Relaxed structures: InAs/Al0.75Ga0.25As0.25Sb0.75 on InP(001)

Each layer is strained to the substrate's lattice, and an alloy is one quasirandom cell.

A superlattice of the two layers (Al16As29Ga8In24Sb19), relaxed in r2SCAN:
96
Lattice="8.3226 0 0 0 8.3226 0 0 0 37.4054" pbc="T T T"
In 4.168 0.006 0.794
In 0.031 4.155 0.81
In 4.128 4.154 0.762
In 8.314 0.008 0.855
As 6.227 4.16 2.333
As 2.097 0.003 2.386
As 6.224 0.003 2.396
As 2.094 4.159 2.393
In 6.233 2.099 3.949
In 6.233 6.225 3.945
In 2.088 2.078 3.967
In 2.088 6.245 3.961
As 4.165 2.085 5.539
As 8.317 2.084 5.523
As 4.165 6.238 5.536
As 8.318 6.239 5.52
In 4.163 -0.001 7.108
In 8.319 -0.001 7.097
In 0 4.162 7.102
In 4.161 4.162 7.114
As 2.077 0 8.678
As 6.244 0 8.679
As 2.077 4.161 8.68
As 6.245 4.161 8.679
In 2.08 2.082 10.257
In 6.243 2.08 10.253
In 2.08 6.24 10.256
In 6.243 6.242 10.252
As 4.164 2.084 11.829
As 8.319 2.085 11.83
As 4.164 6.238 11.827
As 8.319 6.236 11.828
In 4.177 4.162 13.412
In 8.306 4.162 13.413
In 0.002 8.321 13.393
In 4.16 8.321 13.397
As 2.08 4.163 14.962
As 6.242 4.162 15.019
As 2.078 8.319 14.967
As 6.245 8.32 14.963
In 2.076 2.084 16.53
In 2.076 6.236 16.538
In 6.247 2.05 16.565
In 6.247 6.27 16.573
As 0.018 2.067 18.145
As 4.145 2.053 18.129
As 4.145 6.264 18.14
As 0.017 6.254 18.156
Al 4.169 4.152 19.42
Al 0.099 0.006 19.517
Ga 4.081 0.004 19.53
Ga 8.315 4.155 19.487
As 2.086 0.007 20.992
Sb 6.241 0 21.012
Sb 2.099 4.159 21.011
Sb 6.223 4.154 21.062
Ga 2.093 1.987 22.476
Al 2.096 6.355 22.471
Ga 6.224 2.046 22.613
Al 6.221 6.269 22.626
Sb 0.041 2.038 24.094
Sb 0.047 6.289 24.109
Sb 4.114 2.038 24.155
Sb 4.107 6.286 24.177
Al 0.019 4.16 25.628
Al 4.139 4.157 25.713
Al 0.106 0.004 25.753
Al 4.041 0.005 25.838
As 2.03 0.001 27.281
Sb 6.276 0.003 27.258
Sb 2.041 4.159 27.28
Sb 6.28 4.16 27.27
Al 1.973 1.977 28.757
Al 1.973 6.344 28.757
Al 6.362 2.06 28.87
Al 6.361 6.264 28.87
As 0.046 2.044 30.291
Sb 4.128 2.029 30.279
As 0.046 6.279 30.294
Sb 4.128 6.289 30.286
Ga 0.049 4.157 31.636
Al 0.088 0.005 31.731
Al 4.138 4.154 31.789
Ga 4.069 0.003 31.921
As 2.025 0.005 33.292
Sb 2.04 4.162 33.325
Sb 6.298 4.161 33.261
Sb 6.281 8.321 33.312
Ga 2.041 1.977 34.787
Al 2.044 6.367 34.788
Ga 6.27 2.09 34.861
Al 6.273 6.23 34.885
Sb 0.015 2.059 36.425
Sb 4.138 2.064 36.353
Sb 0.027 6.266 36.448
Sb 4.131 6.257 36.374
